Relaxed structures from a DFT study of the reaction SiHCl3(g) → SiCl3* + H* (dissociative adsorption) at two neighbouring atoms of a step's edge (bare Si and bare Si) on otherwise H-covered 4H-SiC(000-1) with bilayer steps

They can include metastable forms and reference structures, such as a clean host or a free molecule. Learned potentials proposed many of the starting structures, and made any amorphous part.

A slab (C80Cl3H71Si81), relaxed in r2SCAN+rVV10 with the first 96 atoms held:
235
Lattice="12.2996 0 0 0 21.3035 0 0 0 22.5" pbc="T T F"
H 0 0 6
H 3.075 0 6
H 6.15 0 6
H 9.225 0 6
H 1.537 2.663 6
H 4.612 2.663 6
H 7.687 2.663 6
H 10.762 2.663 6
H 0 5.326 6
H 3.075 5.326 6
H 6.15 5.326 6
H 9.225 5.326 6
H 1.537 7.989 6
H 4.612 7.989 6
H 7.687 7.989 6
H 10.762 7.989 6
H 0 10.652 6
H 3.075 10.652 6
H 6.15 10.652 6
H 9.225 10.652 6
H 1.537 13.315 6
H 4.612 13.315 6
H 7.687 13.315 6
H 10.762 13.315 6
H 0 15.978 6
H 3.075 15.978 6
H 6.15 15.978 6
H 9.225 15.978 6
H 1.537 18.641 6
H 4.612 18.641 6
H 7.687 18.641 6
H 10.762 18.641 6
Si 0 0 7.49
Si 3.075 0 7.49
Si 6.15 0 7.49
Si 9.225 0 7.49
Si 1.537 2.663 7.49
Si 4.612 2.663 7.49
Si 7.687 2.663 7.49
Si 10.762 2.663 7.49
Si 0 5.326 7.49
Si 3.075 5.326 7.49
Si 6.15 5.326 7.49
Si 9.225 5.326 7.49
Si 1.537 7.989 7.49
Si 4.612 7.989 7.49
Si 7.687 7.989 7.49
Si 10.762 7.989 7.49
Si 0 10.652 7.49
Si 3.075 10.652 7.49
Si 6.15 10.652 7.49
Si 9.225 10.652 7.49
Si 1.537 13.315 7.49
Si 4.612 13.315 7.49
Si 7.687 13.315 7.49
Si 10.762 13.315 7.49
Si 0 15.978 7.49
Si 3.075 15.978 7.49
Si 6.15 15.978 7.49
Si 9.225 15.978 7.49
Si 1.537 18.641 7.49
Si 4.612 18.641 7.49
Si 7.687 18.641 7.49
Si 10.762 18.641 7.49
C 0 1.775 8.117
C 3.075 1.775 8.117
C 6.15 1.775 8.117
C 9.225 1.775 8.117
C 1.537 4.438 8.117
C 4.612 4.438 8.117
C 7.687 4.438 8.117
C 10.762 4.438 8.117
C 0 7.101 8.117
C 3.075 7.101 8.117
C 6.15 7.101 8.117
C 9.225 7.101 8.117
C 1.537 9.764 8.117
C 4.612 9.764 8.117
C 7.687 9.764 8.117
C 10.762 9.764 8.117
C 0 12.427 8.117
C 3.075 12.427 8.117
C 6.15 12.427 8.117
C 9.225 12.427 8.117
C 1.537 15.09 8.117
C 4.612 15.09 8.117
C 7.687 15.09 8.117
C 10.762 15.09 8.117
C 0 17.753 8.117
C 3.075 17.753 8.117
C 6.15 17.753 8.117
C 9.225 17.753 8.117
C 1.537 20.416 8.117
C 4.612 20.416 8.117
C 7.687 20.416 8.117
C 10.762 20.416 8.117
Si 0 1.78 10.003
Si 3.075 1.78 10.003
Si 6.15 1.781 10.004
Si 9.225 1.78 10.003
Si 1.538 4.441 9.999
Si 4.611 4.438 9.998
Si 7.688 4.438 9.998
Si 10.762 4.441 9.999
Si 0 7.104 10.001
Si 3.071 7.104 9.996
Si 6.15 7.093 9.996
Si 9.228 7.104 9.996
Si 1.534 9.764 9.997
Si 4.609 9.757 10.005
Si 7.69 9.757 10.005
Si 10.765 9.764 9.997
Si 0 12.426 9.998
Si 3.074 12.422 9.998
Si 6.15 12.422 9.998
Si 9.225 12.422 9.998
Si 1.538 15.09 10.008
Si 4.612 15.089 10.008
Si 7.687 15.089 10.008
Si 10.762 15.09 10.008
Si 0 17.747 10.014
Si 3.075 17.747 10.014
Si 6.15 17.747 10.014
Si 9.224 17.747 10.014
Si 1.537 20.423 9.986
Si 4.613 20.423 9.986
Si 7.687 20.423 9.986
Si 10.762 20.423 9.986
C 1.537 0.889 10.591
C 4.612 0.89 10.591
C 7.687 0.89 10.591
C 10.762 0.889 10.591
C 0 3.555 10.592
C 3.074 3.555 10.592
C 6.15 3.557 10.593
C 9.225 3.555 10.592
C 1.537 6.217 10.583
C 4.609 6.218 10.571
C 7.69 6.217 10.573
C 10.762 6.217 10.583
C 0 8.876 10.631
C 3.07 8.878 10.624
C 9.229 8.878 10.624
C 1.536 11.536 10.629
C 4.614 11.53 10.63
C 7.686 11.53 10.63
C 10.763 11.536 10.629
C 0 14.197 10.628
C 3.076 14.194 10.628
C 6.15 14.193 10.629
C 9.224 14.194 10.629
C 0 19.537 10.567
C 3.075 19.537 10.567
C 6.15 19.537 10.567
C 9.224 19.537 10.567
C 6.15 8.853 10.664
C 1.538 16.867 10.664
C 4.613 16.866 10.664
C 7.687 16.866 10.664
C 10.762 16.867 10.664
H 1.538 0.884 11.692
H 4.612 0.886 11.692
H 7.687 0.885 11.692
H 10.762 0.884 11.692
H 0 3.559 11.693
H 3.079 3.561 11.693
H 6.15 3.564 11.695
H 9.221 3.561 11.693
H 1.54 6.2 11.683
H 4.586 6.191 11.668
H 7.713 6.19 11.67
H 10.759 6.2 11.683
H 0 19.584 11.661
H 3.075 19.585 11.661
H 6.15 19.585 11.661
H 9.225 19.584 11.661
Si 0 8.876 12.512
Si 3.054 8.877 12.501
Si 9.247 8.876 12.5
Si 1.534 11.525 12.519
Si 4.612 11.516 12.517
Si 7.687 11.515 12.518
Si 10.766 11.525 12.519
Si 0 14.18 12.516
Si 3.076 14.174 12.517
Si 6.15 14.171 12.518
Si 9.223 14.174 12.517
Si 6.149 8.865 12.551
Si 1.539 16.845 12.565
Si 4.613 16.842 12.565
Si 7.687 16.842 12.565
Si 10.761 16.845 12.565
H 0 7.477 13.04
H 3.017 7.481 13.005
H 9.289 7.48 13
C 4.599 9.728 13.129
C 7.701 9.725 13.13
C 1.531 9.751 13.118
C 10.769 9.752 13.118
C 0 12.408 13.116
C 3.077 12.397 13.116
C 6.15 12.391 13.118
C 9.223 12.396 13.117
C 4.613 15.048 13.115
C 7.686 15.048 13.115
C 1.539 15.052 13.115
C 10.76 15.052 13.115
C 0 17.6 13.313
C 3.076 17.601 13.314
C 6.15 17.599 13.314
C 9.223 17.601 13.314
H 0 18.691 13.303
H 3.079 18.691 13.303
H 6.15 18.69 13.302
H 9.221 18.691 13.303
Si 6.143 6.913 14.05
Cl 4.558 5.581 14.168
Cl 7.758 5.624 14.21
H 1.54 9.744 14.217
H 7.724 9.749 14.228
H 10.761 9.744 14.217
H 4.576 9.751 14.226
H 0 12.413 14.217
H 3.077 12.403 14.217
H 6.149 12.398 14.218
H 9.224 12.403 14.217
H 1.538 15.04 14.215
H 4.613 15.037 14.216
H 7.687 15.037 14.216
H 10.761 15.04 14.215
H 0 17.299 14.369
H 3.075 17.3 14.37
H 6.15 17.299 14.37
H 9.224 17.3 14.37
Cl 6.107 7.912 15.875
